Relaxed structures from a DFT study of the reaction O-H* + HfCl4 → O-HfCl3* + HCl (first ligand exchange) on hydroxylated bixbyite Y2O3(111), with 3.1 bridging OH per nm²

They can include metastable forms and reference structures, such as a clean host or a free molecule. Learned potentials proposed many of the starting structures, and made any amorphous part.

A slab (Cl3H11HfO78Y48), relaxed in r2SCAN+rVV10 with the first 49 atoms held:
141
Lattice="14.9658 0 0 -7.4829 12.9608 0 0 0 25" pbc="T T F"
H -1.825 3.313 6.002
H 5.525 9.718 6.001
H -3.696 12.884 6
H 0.259 6.599 6.153
H -1.896 9.438 6.152
H 1.63 9.884 6.155
O -1.912 3.443 6.949
O 5.454 9.577 6.948
O -3.539 12.894 6.947
O 0.044 6.606 7.089
O -1.782 9.615 7.089
O 1.737 9.692 7.09
O 3.625 6.319 7.573
O -3.821 6.657 7.573
O 0.195 12.936 7.573
O 10.947 0.073 7.771
O 9.253 3.141 7.771
O 2.074 3.438 7.77
O 5.58 3.372 7.772
O 7.615 6.438 7.772
O 9.425 9.44 7.77
Y -1.958 5.545 8.085
Y 3.656 8.487 8.086
Y -1.699 11.879 8.085
Y 3.739 2.058 8.239
Y 7.326 2.067 8.162
Y 11.31 2.204 8.24
Y 9.509 5.306 8.162
Y 5.612 5.577 8.162
Y 7.398 8.688 8.24
Y 1.765 5.472 8.427
Y -0.001 8.637 8.361
Y -3.624 8.691 8.426
Y 1.857 11.748 8.427
Y 0.221 2.395 8.503
Y -5.519 11.567 8.505
Y 5.295 11.95 8.504
O 1.839 0.818 8.775
O 13.335 1.179 8.775
O 7.274 10.954 8.776
O 5.481 0.798 9.087
O 11.531 4.343 9.086
O -0.263 4.528 9.118
O 5.435 7.81 9.087
O 3.69 10.464 9.118
O -3.429 10.92 9.118
O -1.657 7.545 9.301
O 1.773 7.75 9.302
O -0.12 10.617 9.302
O 7.583 2.32 10.315
O 5.72 5.238 10.312
O 9.173 5.43 10.331
O 11.025 1.935 10.482
O 3.649 2.443 10.477
O 7.787 8.561 10.48
O 2.049 5.152 10.641
O 1.982 12.158 10.634
O 0.225 2.142 10.732
O -4.052 8.601 10.664
O -5.722 11.684 10.721
O 5.508 12.088 10.73
Y 2.108 0.944 11.11
Y 13.092 1.343 11.123
Y 7.273 10.662 11.087
Y 5.626 1.342 11.191
Y 10.996 4.197 11.199
Y 5.834 7.402 11.174
Y 0.009 4.312 11.327
Y -3.732 10.792 11.323
Y 3.712 10.821 11.29
Y 7.492 4.316 11.378
Y 9.14 1.214 11.508
Y 3.974 4.436 11.491
Y 1.877 7.292 11.534
Y -2.101 7.68 11.541
Y 0.218 10.931 11.542
Y 9.326 7.313 11.554
O -0.216 6.474 11.905
O 1.976 9.525 11.909
O 5.472 9.465 11.892
O -1.749 9.895 11.91
O 4.039 0.017 11.998
O 12.927 3.473 12.022
O 7.202 0.062 12.199
O 11.271 6.218 12.238
O 3.944 6.69 12.174
O 5.794 3.232 12.398
O 9.286 3.386 12.405
O 7.373 6.335 12.463
O 1.65 1.101 13.326
O 7.67 10.921 13.311
O 13.173 0.841 13.367
O 0.276 4.109 13.531
O -4.031 10.658 13.533
O 3.79 11.145 13.506
O 9.575 0.801 13.61
O 3.442 4.284 13.589
O 9.328 7.869 13.729
O -1.819 7.774 13.818
O 0.207 10.63 13.849
O 1.641 7.468 13.858
Y 5.578 9.912 14.037
Y -1.75 3.132 14.247
Y -0.192 6.221 14.152
Y 2.187 9.656 14.152
Y -1.959 9.995 14.173
Y -3.844 12.923 14.213
Y 7.492 12.932 14.277
Y 3.645 6.417 14.417
Y 0.101 12.882 14.436
Y -3.703 6.584 14.452
Y 11.346 0.118 14.633
Y 9.366 3.024 14.555
Y 1.946 3.066 14.583
Y 5.463 3.329 14.551
Y 7.652 6.55 14.609
O 4.077 8.55 14.742
Y -5.646 9.796 14.689
O 7.36 2.177 14.907
O -2.081 5.189 14.866
O 9.336 5.26 14.92
O 5.728 5.513 14.943
O -1.93 12.14 14.851
O 3.831 1.975 15.072
O 11.36 2.291 15.11
O -0.047 2.017 15.524
O 7.157 9.131 15.543
O -5.669 12.045 15.497
O -3.669 8.755 15.599
O 5.912 11.625 15.573
O 1.859 5.221 15.674
O 2.06 11.888 15.68
H -5.656 12.217 16.449
H -0.19 1.797 16.454
H 1.77 5.331 16.625
H -3.738 8.834 16.556
H 2.034 11.727 16.628
Hf 6.786 10.513 16.946
Cl 9.096 9.763 17.673
Cl 7.432 12.658 18.034
Cl 5.052 9.622 18.245

A slab (Cl3H11HfO78Y48), relaxed in r2SCAN+rVV10 with the first 49 atoms held:
141
Lattice="14.9658 0 0 -7.4829 12.9608 0 0 0 25" pbc="T T F"
H -1.825 3.313 6.002
H 5.525 9.718 6.001
H -3.696 12.884 6
H 0.259 6.599 6.153
H -1.896 9.438 6.152
H 1.63 9.884 6.155
O -1.912 3.443 6.949
O 5.454 9.577 6.948
O -3.539 12.894 6.947
O 0.044 6.606 7.089
O -1.782 9.615 7.089
O 1.737 9.692 7.09
O 3.625 6.319 7.573
O -3.821 6.657 7.573
O 0.195 12.936 7.573
O 10.947 0.073 7.771
O 9.253 3.141 7.771
O 2.074 3.438 7.77
O 5.58 3.372 7.772
O 7.615 6.438 7.772
O 9.425 9.44 7.77
Y -1.958 5.545 8.085
Y 3.656 8.487 8.086
Y -1.699 11.879 8.085
Y 3.739 2.058 8.239
Y 7.326 2.067 8.162
Y 11.31 2.204 8.24
Y 9.509 5.306 8.162
Y 5.612 5.577 8.162
Y 7.398 8.688 8.24
Y 1.765 5.472 8.427
Y -0.001 8.637 8.361
Y -3.624 8.691 8.426
Y 1.857 11.748 8.427
Y 0.221 2.395 8.503
Y -5.519 11.567 8.505
Y 5.295 11.95 8.504
O 1.839 0.818 8.775
O 13.335 1.179 8.775
O 7.274 10.954 8.776
O 5.481 0.798 9.087
O 11.531 4.343 9.086
O -0.263 4.528 9.118
O 5.435 7.81 9.087
O 3.69 10.464 9.118
O -3.429 10.92 9.118
O -1.657 7.545 9.301
O 1.773 7.75 9.302
O -0.12 10.617 9.302
O 7.571 2.315 10.306
O 5.714 5.241 10.299
O 9.168 5.405 10.303
O 11.029 1.927 10.467
O 3.638 2.427 10.464
O 7.774 8.591 10.476
O 2.026 5.138 10.632
O 1.989 12.149 10.629
O 0.222 2.142 10.74
O -4.018 8.63 10.658
O -5.717 11.67 10.741
O 5.484 12.079 10.739
Y 2.092 0.935 11.118
Y 13.087 1.34 11.131
Y 7.254 10.668 11.111
Y 5.605 1.344 11.178
Y 10.996 4.205 11.187
Y 5.82 7.427 11.194
Y -0.01 4.316 11.346
Y 7.482 4.328 11.365
Y 3.97 4.429 11.448
Y -3.704 10.796 11.359
Y 3.724 10.816 11.352
Y 0.217 10.946 11.445
Y 9.148 1.237 11.457
Y 1.853 7.244 11.516
Y 9.34 7.309 11.486
Y -2.106 7.691 11.552
O -0.243 6.478 11.918
O 1.882 9.525 11.937
O 4.024 0.026 12.012
O 12.924 3.462 12.013
O 5.47 9.487 11.994
O -1.671 9.937 12.039
O 3.927 6.663 12.13
O 7.193 0.03 12.153
O 11.293 6.196 12.169
O 5.779 3.222 12.369
O 9.284 3.404 12.383
O 7.379 6.343 12.388
O 1.614 1.086 13.348
O 13.131 0.849 13.372
O 7.607 10.986 13.352
O 9.525 0.852 13.548
O 3.421 4.228 13.532
O 0.252 4.14 13.563
O 9.455 7.854 13.581
O -4.049 10.646 13.554
O 3.7 11.109 13.611
O 1.667 7.339 13.811
O -1.905 7.772 13.783
Y 2.292 9.413 14.132
Y -1.774 3.147 14.225
Y -0.266 6.272 14.201
Y 5.654 9.883 14.213
Y -3.88 12.889 14.218
Y 14.928 0.001 14.309
Y -2.051 9.921 14.343
Y 7.51 0.193 14.371
Y 3.665 6.318 14.398
Y -3.765 6.588 14.415
Y 9.374 3.117 14.546
Y 5.407 3.337 14.52
Y 7.616 6.593 14.544
Y 1.931 3.065 14.581
Y 9.168 9.734 14.595
O 0.346 10.588 14.624
Y 11.214 0.153 14.669
O 4.145 8.427 14.659
O -2.116 5.185 14.845
O -1.91 12.149 14.778
O 7.337 2.305 14.852
O 9.367 5.294 14.916
O 5.709 5.471 14.895
O 3.802 1.945 15.075
O 11.331 2.32 15.098
O 7.281 8.692 15.108
O -0.065 2.028 15.567
O 5.707 11.906 15.579
O -5.712 11.986 15.564
O 2.015 5.126 15.733
O -3.893 8.753 15.655
O 1.659 12.494 15.98
H -0.276 2.046 16.505
H 5.785 11.691 16.514
H -5.585 12.162 16.501
H -3.578 8.73 16.564
Cl -0.732 8.668 16.646
Hf 0.682 10.967 16.56
H 1.904 5.313 16.668
Cl 2.615 9.654 17.091
Cl -0.79 11.925 18.163

A slab (Cl3H11HfO78Y48), relaxed in r2SCAN+rVV10 with the first 49 atoms held:
141
Lattice="14.9658 0 0 -7.4829 12.9608 0 0 0 25" pbc="T T F"
H -1.825 3.313 6.002
H 5.525 9.718 6.001
H -3.696 12.884 6
H 0.259 6.599 6.153
H -1.896 9.438 6.152
H 1.63 9.884 6.155
O -1.912 3.443 6.949
O 5.454 9.578 6.948
O -3.539 12.894 6.947
O 0.044 6.606 7.089
O -1.782 9.615 7.089
O 1.737 9.692 7.09
O 3.625 6.319 7.573
O -3.821 6.657 7.573
O 0.195 12.936 7.573
O 10.947 0.073 7.771
O 9.253 3.142 7.771
O 2.074 3.438 7.77
O 5.58 3.372 7.772
O 7.615 6.438 7.772
O 9.425 9.44 7.77
Y -1.958 5.546 8.085
Y 3.656 8.487 8.086
Y -1.699 11.879 8.085
Y 3.739 2.058 8.239
Y 7.326 2.067 8.162
Y 11.31 2.204 8.24
Y 9.509 5.306 8.162
Y 5.612 5.577 8.162
Y 7.398 8.688 8.24
Y 1.765 5.472 8.426
Y -0.001 8.637 8.362
Y -3.624 8.691 8.426
Y 1.857 11.748 8.427
Y 0.221 2.395 8.503
Y -5.519 11.567 8.505
Y 5.295 11.95 8.504
O 1.839 0.818 8.775
O 13.334 1.179 8.775
O 7.274 10.954 8.776
O 5.481 0.798 9.087
O 11.531 4.343 9.086
O -0.264 4.528 9.118
O 5.435 7.81 9.087
O 3.69 10.464 9.118
O -3.429 10.92 9.118
O -1.657 7.545 9.301
O 1.773 7.75 9.302
O -0.12 10.617 9.302
O 7.581 2.291 10.314
O 5.724 5.235 10.296
O 9.168 5.387 10.306
O 11.022 1.917 10.481
O 3.641 2.428 10.459
O 7.779 8.589 10.473
O 2.03 5.147 10.631
O 1.985 12.145 10.635
O 0.23 2.154 10.733
O -4.023 8.628 10.654
O -5.719 11.676 10.735
O 5.478 12.083 10.74
Y 2.095 0.942 11.109
Y 13.099 1.348 11.103
Y 7.252 10.669 11.105
Y 5.604 1.341 11.178
Y 10.989 4.187 11.189
Y 5.824 7.423 11.195
Y 0.005 4.335 11.342
Y -3.712 10.799 11.347
Y 7.483 4.314 11.369
Y 3.972 4.434 11.443
Y 3.716 10.793 11.362
Y 0.225 10.929 11.446
Y 9.141 1.212 11.499
Y 1.866 7.27 11.538
Y 9.337 7.3 11.48
Y -2.116 7.689 11.54
O -0.238 6.501 11.914
O 4.02 0.026 12.008
O 12.939 3.473 11.999
O 1.873 9.536 11.96
O 5.483 9.487 11.984
O -1.683 9.946 12.038
O 3.935 6.66 12.124
O 7.172 0.01 12.183
O 11.29 6.182 12.162
O 5.78 3.215 12.364
O 9.279 3.367 12.403
O 7.384 6.334 12.384
O 13.176 0.86 13.338
O 1.622 1.099 13.338
O 7.621 10.989 13.344
O 3.431 4.225 13.523
O -4.067 10.645 13.535
O 9.509 0.762 13.611
O 0.27 4.178 13.567
O 9.457 7.842 13.574
O 3.742 11.114 13.619
O 1.68 7.34 13.84
O -1.934 7.783 13.761
Y -1.741 3.194 14.208
Y -0.273 6.317 14.184
Y 5.679 9.878 14.209
Y -3.914 12.899 14.209
Y 0.001 0.003 14.303
Y 2.338 9.421 14.252
Y -2.099 9.932 14.313
Y 7.433 0.112 14.388
Y 3.683 6.313 14.409
Y -3.777 6.572 14.404
Y 11.381 0.199 14.543
Y 5.407 3.322 14.518
Y 7.617 6.58 14.543
Y 1.946 3.087 14.59
Y 9.353 3.072 14.563
O 4.213 8.401 14.628
Y 9.164 9.723 14.59
O 0.322 10.686 14.697
O 7.309 2.244 14.849
O -2.102 5.209 14.849
O -1.988 12.137 14.826
O 9.362 5.263 14.904
O 5.729 5.449 14.892
O 11.36 2.348 15.024
O 3.796 1.941 15.073
O 7.3 8.683 15.11
O -0.061 2.036 15.552
O -3.91 8.759 15.645
O 5.746 11.936 15.564
O -5.713 11.983 15.562
O 2.129 5.08 15.78
H -0.271 2.054 16.49
O 2.181 9.593 16.5
H 5.781 11.742 16.505
H -5.584 12.155 16.499
Cl -0.863 8.45 16.582
H -3.617 8.729 16.561
Cl 1.76 12.814 16.606
H 2.001 5.289 16.708
Hf 0.608 10.486 16.685
Cl -0.275 11.084 18.856

A slab (Cl3H11HfO78Y48), relaxed in r2SCAN+rVV10 with the first 49 atoms held:
141
Lattice="14.9658 0 0 -7.4829 12.9608 0 0 0 25" pbc="T T F"
H -1.825 3.313 6.002
H 5.525 9.718 6.001
H -3.696 12.884 6
H 0.259 6.599 6.153
H -1.896 9.438 6.152
H 1.63 9.884 6.155
O -1.912 3.443 6.949
O 5.454 9.577 6.948
O -3.539 12.894 6.947
O 0.044 6.606 7.089
O -1.782 9.615 7.089
O 1.737 9.692 7.09
O 3.625 6.319 7.573
O -3.821 6.657 7.573
O 0.195 12.936 7.573
O 10.947 0.073 7.771
O 9.253 3.141 7.771
O 2.074 3.438 7.77
O 5.58 3.372 7.772
O 7.615 6.438 7.772
O 9.425 9.44 7.77
Y -1.958 5.545 8.085
Y 3.656 8.487 8.086
Y -1.699 11.879 8.085
Y 3.739 2.058 8.239
Y 7.326 2.067 8.162
Y 11.31 2.204 8.24
Y 9.509 5.306 8.162
Y 5.612 5.577 8.162
Y 7.398 8.688 8.24
Y 1.765 5.472 8.427
Y -0.001 8.637 8.361
Y -3.624 8.691 8.426
Y 1.857 11.748 8.427
Y 0.221 2.395 8.503
Y -5.519 11.567 8.505
Y 5.295 11.95 8.504
O 1.839 0.818 8.775
O 13.335 1.179 8.775
O 7.274 10.954 8.776
O 5.481 0.798 9.087
O 11.531 4.343 9.086
O -0.263 4.528 9.118
O 5.435 7.81 9.087
O 3.69 10.464 9.118
O -3.429 10.92 9.118
O -1.657 7.545 9.301
O 1.773 7.75 9.302
O -0.12 10.617 9.302
O 7.576 2.321 10.316
O 5.717 5.253 10.318
O 9.171 5.419 10.322
O 11.01 1.907 10.48
O 3.64 2.456 10.475
O 7.796 8.576 10.491
O 2.039 5.167 10.648
O -4.047 8.582 10.643
O 0.227 2.147 10.73
O -5.726 11.684 10.723
O 5.507 12.074 10.732
O 1.979 12.155 10.653
Y 2.098 0.951 11.083
Y 13.09 1.331 11.108
Y 7.263 10.665 11.121
Y 5.622 1.362 11.193
Y 10.975 4.141 11.17
Y 5.848 7.428 11.194
Y 0.005 4.325 11.328
Y -3.73 10.776 11.297
Y 3.73 10.788 11.334
Y 7.489 4.332 11.378
Y 9.104 1.2 11.524
Y 3.968 4.461 11.492
Y -2.116 7.636 11.507
Y 0.215 10.953 11.545
Y 1.866 7.315 11.556
Y 9.349 7.308 11.552
O -0.231 6.482 11.941
O 1.955 9.539 11.939
O -1.739 9.833 11.855
O 4.029 0.024 11.985
O 12.927 3.46 12.002
O 5.507 9.462 12.01
O 7.152 0.081 12.245
O 11.294 6.123 12.165
O 3.941 6.718 12.185
O 5.784 3.256 12.388
O 9.268 3.368 12.408
O 7.422 6.368 12.434
O 13.177 0.847 13.34
O 1.647 1.095 13.326
O 7.671 10.976 13.354
O 0.293 4.112 13.524
O -4.038 10.67 13.46
O 3.791 11.133 13.52
O 9.499 0.792 13.642
O 3.438 4.306 13.594
O 9.629 7.851 13.735
O -1.956 7.725 13.844
O 0.129 10.707 13.813
O 1.628 7.479 13.863
Y -1.961 9.87 14.08
Y -3.974 12.929 14.126
Y -1.739 3.101 14.208
Y -0.188 6.225 14.196
Y 2.154 9.698 14.215
Y 5.65 9.849 14.222
Y 11.234 6.356 14.339
Y 7.474 12.946 14.291
Y 3.646 6.456 14.427
Y 5.46 3.347 14.537
Y 0.152 12.889 14.541
Y 11.327 0.106 14.597
Y 9.336 3.009 14.562
Y 1.959 3.094 14.576
Y 7.653 6.596 14.596
Y 9.271 9.811 14.661
O 7.322 2.166 14.893
O -2.024 5.125 14.879
O 9.367 5.21 14.916
O 5.718 5.526 14.918
O 4.016 8.587 14.852
O 3.839 1.938 14.999
O 11.354 2.293 15.066
O 7.343 8.706 15.098
O -2.083 12.044 15.157
O -0.033 2.025 15.544
O -5.731 12.067 15.516
O 2.1 11.813 15.62
O 5.755 11.89 15.556
O 1.847 5.219 15.681
O -3.583 9.92 16.034
H -5.447 12.18 16.435
H -0.22 2.015 16.487
H 1.801 11.733 16.535
H 5.869 11.693 16.491
H 1.746 5.367 16.626
Cl -0.675 9.285 16.676
Hf -2.387 11.158 16.862
Cl -0.316 12.534 17.579
Cl -3.959 12.361 18.23
